Relaxed structures: I-42d AgInSe2(101) on R-3m GeSb2Te4(0001)

3 cells of AgInSe2(101) on 8 of GeSb2Te4(0001), with [11-1] along [10-10]; the film is strained by +2.8% and +0.2% in the plane and −1.7% along its normal. The learned potential PET-MAD placed the film on the substrate, for up to three pairs of terminations. DFT then relaxed up to 6 Å on each side of the interface, with the rest of the substrate held and the rest of the film rigid, and the same atoms of each slab alone.

The interface (30 Ag, 16 Ge, 30 In, 32 Sb, 60 Se and 64 Te atoms), relaxed in r2SCAN+rVV10:
232
Lattice="0 7.3783 0 -17.0393 0 0 0 0 67.2" pbc="T T F"
Te -17.037 2.46 7.346
Te -12.777 2.46 7.346
Te -8.518 2.46 7.346
Te -4.258 2.46 7.346
Te -14.908 6.149 7.346
Te -10.648 6.149 7.346
Te -6.388 6.149 7.346
Te -2.128 6.149 7.346
Sb -14.904 1.232 9.045
Sb -10.644 1.232 9.045
Sb -6.384 1.232 9.045
Sb -2.124 1.232 9.045
Sb -17.034 4.921 9.045
Sb -12.774 4.921 9.045
Sb -8.514 4.921 9.045
Sb -4.254 4.921 9.045
Te -12.778 0.002 11.055
Te -8.518 0.002 11.055
Te -4.258 0.002 11.055
Te 0.001 0.002 11.055
Te -14.908 3.692 11.055
Te -10.648 3.692 11.055
Te -6.388 3.692 11.055
Te -2.129 3.692 11.055
Ge -12.78 2.459 12.711
Ge -8.52 2.459 12.711
Ge -4.26 2.459 12.711
Ge 0 2.459 12.711
Ge -14.909 6.149 12.711
Ge -10.65 6.149 12.711
Ge -6.39 6.149 12.711
Ge -2.13 6.149 12.711
Te -14.909 1.23 14.4
Te -10.65 1.23 14.4
Te -6.39 1.23 14.4
Te -2.13 1.23 14.4
Te -12.78 4.919 14.4
Te -8.52 4.919 14.4
Te -4.26 4.919 14.4
Te 0 4.919 14.4
Sb -12.78 0 16.409
Sb -8.52 0 16.409
Sb -4.26 0 16.409
Sb 0 0 16.409
Sb -14.909 3.689 16.409
Sb -10.65 3.689 16.409
Sb -6.39 3.689 16.409
Sb -2.13 3.689 16.409
Te -12.78 2.459 18.109
Te -8.52 2.459 18.109
Te -4.26 2.459 18.109
Te 0 2.459 18.109
Te -14.909 6.149 18.109
Te -10.65 6.149 18.109
Te -6.39 6.149 18.109
Te -2.13 6.149 18.109
Te -14.909 1.23 21.064
Te -10.65 1.23 21.064
Te -6.39 1.23 21.064
Te -2.13 1.23 21.064
Te -12.78 4.919 21.064
Te -8.52 4.919 21.064
Te -4.26 4.919 21.064
Te 0 4.919 21.064
Sb -12.78 0 22.764
Sb -8.52 0 22.764
Sb -4.26 0 22.764
Sb 0 0 22.764
Sb -14.909 3.689 22.764
Sb -10.65 3.689 22.764
Sb -6.39 3.689 22.764
Sb -2.13 3.689 22.764
Te -12.78 2.459 24.773
Te -8.52 2.459 24.773
Te -4.26 2.459 24.773
Te 0 2.459 24.773
Te -14.909 6.149 24.773
Te -10.65 6.149 24.773
Te -6.39 6.149 24.773
Te -2.13 6.149 24.773
Ge -14.909 1.23 26.462
Ge -10.65 1.23 26.462
Ge -6.39 1.23 26.462
Ge -2.13 1.23 26.462
Ge -12.78 4.919 26.462
Ge -8.52 4.919 26.462
Ge -4.26 4.919 26.462
Ge 0 4.919 26.462
Te -4.239 0.004 28.095
Te -0.03 0.021 28.128
Te -14.925 3.658 28.118
Te -10.653 3.725 28.105
Te -6.394 3.702 28.147
Te -12.765 7.373 28.134
Te -8.528 0.018 28.168
Te -2.136 3.699 28.185
Sb -12.764 2.419 30.091
Sb -4.254 2.463 30.136
Sb -14.928 6.129 30.081
Sb -6.38 6.145 30.14
Sb -2.122 6.108 30.149
Sb -17.028 2.449 30.189
Sb -8.52 2.479 30.155
Sb -10.621 6.177 30.172
Te -14.825 1.162 31.765
Te -12.875 4.928 31.796
Te -4.25 4.859 31.825
Te -10.662 1.257 31.871
Te -6.477 1.278 31.857
Te -2.155 1.269 31.899
Te -17.037 4.956 31.865
Te -8.434 4.99 31.855
Se -16.329 2.17 34.517
Se -10.493 4.35 34.521
Se -4.744 6.919 34.507
Ag -1.774 2.548 34.598
Ag -7.189 0.167 34.719
Ag -12.926 4.985 34.785
Ag -0.108 0.094 35.722
Ag -11.527 2.451 35.827
Ag -5.878 5.049 35.78
Se -9.336 0.696 35.97
Se -3.761 3.23 36.017
Se -15.033 5.692 35.999
In -4.177 0.718 36.689
In -15.622 3.213 36.707
In -9.869 5.578 36.654
Se -13.404 1.944 37.436
Se -7.663 4.357 37.436
Se -1.945 6.857 37.391
In -8.104 1.84 37.977
In -2.446 4.363 37.965
In -13.779 6.806 37.994
Se -5.863 0.712 38.684
Se -0.235 3.199 38.711
Se -11.541 5.65 38.666
Ag -0.65 0.676 39.355
Ag -12.01 3.136 39.355
Ag -6.33 5.595 39.355
Se -9.758 1.904 40.006
Se -4.079 4.364 40.006
Se -15.438 6.823 40.006
Ag -4.615 1.87 40.719
Ag -15.975 4.33 40.719
Ag -10.295 6.789 40.719
Se -2.386 0.599 41.362
Se -13.745 3.058 41.362
Se -8.065 5.518 41.362
In -14.297 0.597 42.042
In -8.617 3.057 42.042
In -2.937 5.516 42.042
Se -6.402 1.813 42.681
Se -0.723 4.272 42.681
Se -12.082 6.731 42.681
In -1.196 1.795 43.346
In -12.556 4.255 43.346
In -6.876 6.714 43.346
Se -16.01 0.574 44.005
Se -10.331 3.034 44.005
Se -4.651 5.493 44.005
Ag -10.8 0.516 44.697
Ag -5.12 2.976 44.697
Ag -16.48 5.435 44.697
Se -2.869 1.744 45.348
Se -14.228 4.203 45.348
Se -8.548 6.663 45.348
Ag -14.765 1.71 46.061
Ag -9.085 4.169 46.061
Ag -3.405 6.629 46.061
Se -12.535 0.439 46.704
Se -6.856 2.898 46.704
Se -1.176 5.357 46.704
In -7.407 0.437 47.384
In -1.727 2.897 47.384
In -13.087 5.356 47.384
Se -16.552 1.653 48.023
Se -10.872 4.112 48.023
Se -5.192 6.572 48.023
In -11.346 1.635 48.688
In -5.666 4.095 48.688
In -17.026 6.554 48.688
Se -9.121 0.414 49.346
Se -3.441 2.874 49.346
Se -14.8 5.333 49.346
Ag -3.91 0.356 50.039
Ag -15.27 2.816 50.039
Ag -9.59 5.275 50.039
Se -13.018 1.584 50.69
Se -7.338 4.043 50.69
Se -1.659 6.503 50.69
Ag -7.875 1.55 51.403
Ag -2.195 4.009 51.403
Ag -13.555 6.469 51.403
Se -5.646 0.279 52.046
Se -17.005 2.738 52.046
Se -11.325 5.197 52.046
In -0.517 0.277 52.726
In -11.877 2.736 52.726
In -6.197 5.196 52.726
Se -9.662 1.493 53.365
Se -3.982 3.952 53.365
Se -15.342 6.411 53.365
In -4.456 1.475 54.03
In -15.816 3.935 54.03
In -10.136 6.394 54.03
Se -2.231 0.254 54.688
Se -13.59 2.714 54.688
Se -7.911 5.173 54.688
Ag -14.047 0.187 55.417
Ag -8.367 2.646 55.417
Ag -2.688 5.106 55.417
Se -6.105 1.444 56.041
Se -0.426 3.904 56.041
Se -11.785 6.363 56.041
Ag -1.312 1.499 56.853
Ag -12.672 3.958 56.853
Ag -6.992 6.417 56.853
Se -15.992 0.227 57.241
Se -10.312 2.686 57.241
Se -4.632 5.146 57.241
In -10.684 0.191 58.096
In -5.004 2.65 58.096
In -16.364 5.11 58.096
In -14.209 1.494 58.573
In -8.529 3.954 58.573
In -2.849 6.413 58.573
Se -2.823 1.556 58.995
Se -14.182 4.015 58.995
Se -8.503 6.474 58.995
Se -12.521 0.173 59.882
Se -6.842 2.632 59.882
Se -1.162 5.092 59.882

The strained slab of I-42d AgInSe2(101) alone (30 Ag, 30 In and 60 Se atoms), relaxed in r2SCAN+rVV10:
120
Lattice="0 7.3783 0 -17.0393 0 0 0 0 40.32" pbc="T T F"
Se -16.258 2.043 7.413
Se -10.579 4.503 7.413
Se -4.899 6.962 7.413
Ag -7.207 0.174 8.079
Ag -1.527 2.633 8.079
Ag -12.887 5.093 8.079
Ag -0.137 0.138 8.844
Ag -11.496 2.597 8.844
Ag -5.817 5.057 8.844
Se -9.416 0.741 9.085
Se -3.737 3.2 9.085
Se -15.096 5.66 9.085
In -4.218 0.654 9.63
In -15.578 3.113 9.63
In -9.898 5.573 9.63
Se -13.361 1.907 10.439
Se -7.681 4.366 10.439
Se -2.001 6.825 10.439
In -8.09 1.854 11.045
In -2.41 4.314 11.045
In -13.77 6.773 11.045
Se -5.845 0.699 11.697
Se -0.165 3.159 11.697
Se -11.525 5.618 11.697
Ag -0.659 0.66 12.389
Ag -12.019 3.119 12.389
Ag -6.339 5.578 12.389
Se -9.767 1.887 13.04
Se -4.088 4.347 13.04
Se -15.447 6.806 13.04
Ag -4.624 1.853 13.753
Ag -15.984 4.313 13.753
Ag -10.304 6.772 13.753
Se -2.395 0.582 14.396
Se -13.754 3.041 14.396
Se -8.074 5.501 14.396
In -14.306 0.581 15.076
In -8.626 3.04 15.076
In -2.946 5.499 15.076
Se -6.411 1.796 15.715
Se -0.732 4.255 15.715
Se -12.091 6.715 15.715
In -1.205 1.779 16.38
In -12.565 4.238 16.38
In -6.885 6.698 16.38
Se -16.019 0.558 17.039
Se -10.339 3.017 17.039
Se -4.66 5.476 17.039
Ag -10.809 0.499 17.731
Ag -5.129 2.959 17.731
Ag -16.489 5.418 17.731
Se -2.878 1.727 18.382
Se -14.237 4.187 18.382
Se -8.557 6.646 18.382
Ag -14.774 1.693 19.095
Ag -9.094 4.153 19.095
Ag -3.414 6.612 19.095
Se -12.544 0.422 19.738
Se -6.864 2.881 19.738
Se -1.185 5.341 19.738
In -7.416 0.42 20.418
In -1.736 2.88 20.418
In -13.096 5.339 20.418
Se -16.561 1.636 21.057
Se -10.881 4.095 21.057
Se -5.201 6.555 21.057
In -11.355 1.619 21.722
In -5.675 4.078 21.722
In -17.035 6.537 21.722
Se -9.13 0.398 22.38
Se -3.45 2.857 22.38
Se -14.809 5.316 22.38
Ag -3.919 0.339 23.073
Ag -15.279 2.799 23.073
Ag -9.599 5.258 23.073
Se -13.027 1.567 23.724
Se -7.348 4.027 23.724
Se -1.668 6.486 23.724
Ag -7.884 1.533 24.436
Ag -2.204 3.993 24.436
Ag -13.564 6.452 24.436
Se -5.655 0.262 25.08
Se -17.014 2.721 25.08
Se -11.334 5.181 25.08
In -0.526 0.26 25.76
In -11.886 2.72 25.76
In -6.206 5.179 25.76
Se -9.671 1.476 26.399
Se -3.991 3.935 26.399
Se -15.351 6.395 26.399
In -4.465 1.459 27.064
In -15.825 3.918 27.064
In -10.145 6.377 27.064
Se -2.24 0.237 27.722
Se -13.599 2.697 27.722
Se -7.92 5.156 27.722
Ag -14.056 0.17 28.451
Ag -8.376 2.63 28.451
Ag -2.697 5.089 28.451
Se -6.114 1.428 29.075
Se -0.435 3.887 29.075
Se -11.794 6.347 29.075
Ag -1.321 1.482 29.887
Ag -12.681 3.941 29.887
Ag -7.001 6.401 29.887
Se -16.001 0.21 30.275
Se -10.321 2.67 30.275
Se -4.641 5.129 30.275
In -10.693 0.174 31.13
In -5.013 2.634 31.13
In -16.373 5.093 31.13
In -14.218 1.478 31.607
In -8.538 3.937 31.607
In -2.858 6.397 31.607
Se -2.832 1.539 32.029
Se -14.191 3.998 32.029
Se -8.512 6.458 32.029
Se -12.53 0.156 32.916
Se -6.851 2.616 32.916
Se -1.171 5.075 32.916

The interface (30 Ag, 16 Ge, 30 In, 32 Sb, 60 Se and 64 Te atoms), relaxed in r2SCAN+rVV10:
232
Lattice="0 7.3783 0 -17.0393 0 0 0 0 67.2" pbc="T T F"
Te -17.037 2.46 7.273
Te -12.777 2.46 7.273
Te -8.518 2.46 7.273
Te -4.258 2.46 7.273
Te -14.908 6.149 7.273
Te -10.648 6.149 7.273
Te -6.388 6.149 7.273
Te -2.128 6.149 7.273
Sb -14.904 1.232 8.972
Sb -10.644 1.232 8.972
Sb -6.384 1.232 8.972
Sb -2.124 1.232 8.972
Sb -17.034 4.921 8.972
Sb -12.774 4.921 8.972
Sb -8.514 4.921 8.972
Sb -4.254 4.921 8.972
Te -12.778 0.002 10.982
Te -8.518 0.002 10.982
Te -4.258 0.002 10.982
Te 0.001 0.002 10.982
Te -14.908 3.692 10.982
Te -10.648 3.692 10.982
Te -6.388 3.692 10.982
Te -2.129 3.692 10.982
Ge -12.78 2.459 12.639
Ge -8.52 2.459 12.639
Ge -4.26 2.459 12.639
Ge 0 2.459 12.639
Ge -14.909 6.149 12.639
Ge -10.65 6.149 12.639
Ge -6.39 6.149 12.639
Ge -2.13 6.149 12.639
Te -14.909 1.23 14.328
Te -10.65 1.23 14.328
Te -6.39 1.23 14.328
Te -2.13 1.23 14.328
Te -12.78 4.919 14.328
Te -8.52 4.919 14.328
Te -4.26 4.919 14.328
Te 0 4.919 14.328
Sb -12.78 0 16.336
Sb -8.52 0 16.336
Sb -4.26 0 16.336
Sb 0 0 16.336
Sb -14.909 3.689 16.336
Sb -10.65 3.689 16.336
Sb -6.39 3.689 16.336
Sb -2.13 3.689 16.336
Te -12.78 2.459 18.036
Te -8.52 2.459 18.036
Te -4.26 2.459 18.036
Te 0 2.459 18.036
Te -14.909 6.149 18.036
Te -10.65 6.149 18.036
Te -6.39 6.149 18.036
Te -2.13 6.149 18.036
Te -14.909 1.23 20.991
Te -10.65 1.23 20.991
Te -6.39 1.23 20.991
Te -2.13 1.23 20.991
Te -12.78 4.919 20.991
Te -8.52 4.919 20.991
Te -4.26 4.919 20.991
Te 0 4.919 20.991
Sb -12.78 0 22.692
Sb -8.52 0 22.692
Sb -4.26 0 22.692
Sb 0 0 22.692
Sb -14.909 3.689 22.692
Sb -10.65 3.689 22.692
Sb -6.39 3.689 22.692
Sb -2.13 3.689 22.692
Te -12.78 2.459 24.7
Te -8.52 2.459 24.7
Te -4.26 2.459 24.7
Te 0 2.459 24.7
Te -14.909 6.149 24.7
Te -10.65 6.149 24.7
Te -6.39 6.149 24.7
Te -2.13 6.149 24.7
Ge -14.909 1.23 26.389
Ge -10.65 1.23 26.389
Ge -6.39 1.23 26.389
Ge -2.13 1.23 26.389
Ge -12.78 4.919 26.389
Ge -8.52 4.919 26.389
Ge -4.26 4.919 26.389
Ge 0 4.919 26.389
Te -6.367 3.712 28.047
Te -17.019 0.012 28.057
Te -12.79 0.025 28.051
Te -4.27 0.006 28.054
Te -14.908 3.704 28.089
Te -10.658 3.703 28.069
Te -2.141 3.668 28.066
Te -8.519 7.378 28.083
Sb -8.54 2.454 30.049
Sb -2.14 6.134 30.029
Sb -12.787 2.47 30.096
Sb -4.255 2.461 30.064
Sb -0.003 2.45 30.086
Sb -6.399 6.144 30.093
Sb -14.916 6.164 30.081
Sb -10.664 6.156 30.06
Te -2.156 1.18 31.737
Te -8.579 4.942 31.733
Te -0.008 4.961 31.739
Te -6.434 1.24 31.798
Te -14.924 1.264 31.807
Te -10.585 1.278 31.755
Te -12.792 4.919 31.803
Te -4.197 4.922 31.765
Se -6.584 5.134 34.545
Se -12.47 0.125 34.555
Se -0.905 2.721 34.558
Se -10.342 3.905 35.33
Se -4.6 1.541 35.385
Se -15.988 6.459 35.372
In -6.667 0.045 35.573
In -12.391 2.403 35.631
In -0.969 4.938 35.731
In -10.91 6.292 36.2
In -16.55 1.442 36.275
In -5.184 3.906 36.296
Se -8.811 0.377 36.959
Se -14.461 2.882 37.056
Se -3.105 5.356 37.079
Ag -3.579 0.611 37.592
Ag -9.27 3.002 37.554
Ag -14.936 5.52 37.575
Se -1.178 1.444 38.307
Se -6.884 3.894 38.303
Se -12.524 6.351 38.285
Ag -13.204 1.455 38.904
Ag -1.844 3.927 38.913
Ag -7.551 6.41 38.878
Se -5.242 0.222 39.631
Se -10.922 2.682 39.631
Se -16.602 5.141 39.631
In -0.114 0.224 40.31
In -5.794 2.683 40.31
In -11.474 5.143 40.31
Se -14.939 1.468 40.949
Se -3.579 3.927 40.949
Se -9.259 6.386 40.949
In -9.732 1.485 41.614
In -15.412 3.944 41.614
In -4.053 6.404 41.614
Se -1.827 0.247 42.273
Se -7.507 2.706 42.273
Se -13.187 5.165 42.273
Ag -13.656 0.305 42.965
Ag -2.297 2.764 42.965
Ag -7.977 5.223 42.965
Se -11.405 1.536 43.616
Se -0.045 3.996 43.616
Se -5.725 6.455 43.616
Ag -6.262 1.57 44.329
Ag -11.942 4.03 44.329
Ag -0.582 6.489 44.329
Se -15.392 0.382 44.972
Se -4.032 2.842 44.972
Se -9.712 5.301 44.972
In -10.264 0.384 45.652
In -15.944 2.843 45.652
In -4.584 5.303 45.652
Se -8.049 1.628 46.291
Se -13.729 4.087 46.291
Se -2.369 6.546 46.291
In -2.843 1.645 46.956
In -8.523 4.104 46.956
In -14.202 6.564 46.956
Se -11.977 0.407 47.614
Se -0.618 2.866 47.614
Se -6.297 5.325 47.614
Ag -6.767 0.465 48.307
Ag -12.447 2.924 48.307
Ag -1.087 5.383 48.307
Se -4.515 1.696 48.958
Se -10.195 4.156 48.958
Se -15.875 6.615 48.958
Ag -16.412 1.73 49.671
Ag -5.052 4.19 49.671
Ag -10.732 6.649 49.671
Se -8.502 0.542 50.314
Se -14.182 3.002 50.314
Se -2.822 5.461 50.314
In -3.374 0.544 50.994
In -9.054 3.003 50.994
In -14.734 5.463 50.994
Se -1.159 1.788 51.633
Se -6.839 4.247 51.633
Se -12.519 6.707 51.633
In -12.992 1.805 52.298
In -1.633 4.264 52.298
In -7.313 6.724 52.298
Se -5.088 0.567 52.956
Se -10.767 3.026 52.956
Se -16.447 5.486 52.956
Ag -16.916 0.625 53.648
Ag -5.557 3.084 53.648
Ag -11.237 5.544 53.648
Se -14.665 1.856 54.3
Se -3.305 4.316 54.3
Se -8.985 6.775 54.3
Ag -9.522 1.89 55.012
Ag -15.202 4.35 55.012
Ag -3.842 6.809 55.012
Se -1.614 0.663 55.645
Se -7.294 3.122 55.645
Se -12.973 5.582 55.645
In -13.586 0.634 56.324
In -2.227 3.093 56.324
In -7.907 5.553 56.324
Se -11.381 1.938 56.909
Se -0.022 4.397 56.909
Se -5.702 6.857 56.909
In -6.226 1.929 57.724
In -11.906 4.389 57.724
In -0.546 6.848 57.724
Se -15.37 0.867 58.234
Se -4.011 3.327 58.234
Se -9.691 5.786 58.234
Ag -9.536 1.163 58.513
Ag -15.216 3.623 58.513
Ag -3.857 6.082 58.513
Ag -2.898 1.356 59.255
Ag -8.578 3.815 59.255
Ag -14.258 6.275 59.255
Se -7.484 1.706 59.944
Se -13.164 4.165 59.944
Se -1.805 6.624 59.944

The strained slab of I-42d AgInSe2(101) alone (30 Ag, 30 In and 60 Se atoms), relaxed in r2SCAN+rVV10:
120
Lattice="0 7.3783 0 -17.0393 0 0 0 0 40.32" pbc="T T F"
Se -12.209 0.228 7.397
Se -0.848 2.688 7.396
Se -6.529 5.146 7.397
Se -4.681 1.469 8.376
Se -10.36 3.931 8.374
Se -16.041 6.39 8.375
In -12.363 2.373 8.685
In -1.004 4.832 8.686
In -6.685 7.291 8.686
In -16.613 1.397 9.196
In -5.255 3.854 9.197
In -10.935 6.314 9.197
Se -8.826 0.368 10.001
Se -14.503 2.828 10.001
Se -3.146 5.288 9.999
Ag -3.556 0.544 10.56
Ag -9.239 3.002 10.558
Ag -14.919 5.461 10.558
Se -1.194 1.466 11.266
Se -6.875 3.924 11.266
Se -12.556 6.383 11.266
Ag -13.203 1.502 11.884
Ag -1.845 3.964 11.882
Ag -7.523 6.42 11.883
Se -5.245 0.254 12.605
Se -10.925 2.713 12.605
Se -16.605 5.173 12.605
In -0.117 0.256 13.284
In -5.797 2.715 13.284
In -11.477 5.174 13.284
Se -14.942 1.499 13.924
Se -3.582 3.959 13.924
Se -9.262 6.418 13.924
In -9.735 1.517 14.589
In -15.415 3.976 14.589
In -4.056 6.436 14.589
Se -1.831 0.278 15.247
Se -7.51 2.738 15.247
Se -13.19 5.197 15.247
Ag -13.659 0.336 15.939
Ag -2.3 2.796 15.939
Ag -7.98 5.255 15.939
Se -11.408 1.568 16.591
Se -0.048 4.027 16.591
Se -5.728 6.487 16.591
Ag -6.265 1.602 17.303
Ag -11.945 4.061 17.303
Ag -0.585 6.521 17.303
Se -15.395 0.414 17.947
Se -4.035 2.873 17.947
Se -9.715 5.333 17.947
In -10.267 0.415 18.626
In -15.946 2.875 18.626
In -4.587 5.334 18.626
Se -8.052 1.659 19.265
Se -13.732 4.119 19.265
Se -2.372 6.578 19.265
In -2.846 1.677 19.931
In -8.525 4.136 19.931
In -14.205 6.596 19.931
Se -11.98 0.439 20.589
Se -0.621 2.898 20.589
Se -6.3 5.357 20.589
Ag -6.77 0.496 21.281
Ag -12.45 2.956 21.281
Ag -1.09 5.415 21.281
Se -4.518 1.728 21.933
Se -10.198 4.188 21.933
Se -15.878 6.647 21.933
Ag -16.415 1.762 22.645
Ag -5.055 4.221 22.645
Ag -10.735 6.681 22.645
Se -8.505 0.574 23.289
Se -14.185 3.034 23.289
Se -2.825 5.493 23.289
In -3.377 0.576 23.968
In -9.057 3.035 23.968
In -14.737 5.494 23.968
Se -1.162 1.819 24.607
Se -6.842 4.279 24.607
Se -12.522 6.738 24.607
In -12.995 1.837 25.273
In -1.636 4.296 25.273
In -7.316 6.756 25.273
Se -5.09 0.599 25.931
Se -10.77 3.058 25.931
Se -16.45 5.517 25.931
Ag -16.919 0.657 26.623
Ag -5.56 3.116 26.623
Ag -11.24 5.575 26.623
Se -14.668 1.888 27.274
Se -3.308 4.348 27.274
Se -8.988 6.807 27.274
Ag -9.525 1.922 27.987
Ag -15.205 4.382 27.987
Ag -3.845 6.841 27.987
Se -1.617 0.695 28.619
Se -7.297 3.154 28.619
Se -12.976 5.613 28.619
In -13.589 0.666 29.298
In -2.23 3.125 29.298
In -7.91 5.585 29.298
Se -11.384 1.97 29.884
Se -0.025 4.429 29.884
Se -5.705 6.889 29.884
In -6.229 1.961 30.698
In -11.909 4.42 30.698
In -0.549 6.88 30.698
Se -15.373 0.899 31.209
Se -4.014 3.358 31.209
Se -9.694 5.818 31.209
Ag -9.539 1.195 31.487
Ag -15.219 3.654 31.487
Ag -3.86 6.114 31.487
Ag -2.901 1.388 32.23
Ag -8.581 3.847 32.23
Ag -14.261 6.306 32.23
Se -7.487 1.737 32.918
Se -13.167 4.197 32.918
Se -1.808 6.656 32.918
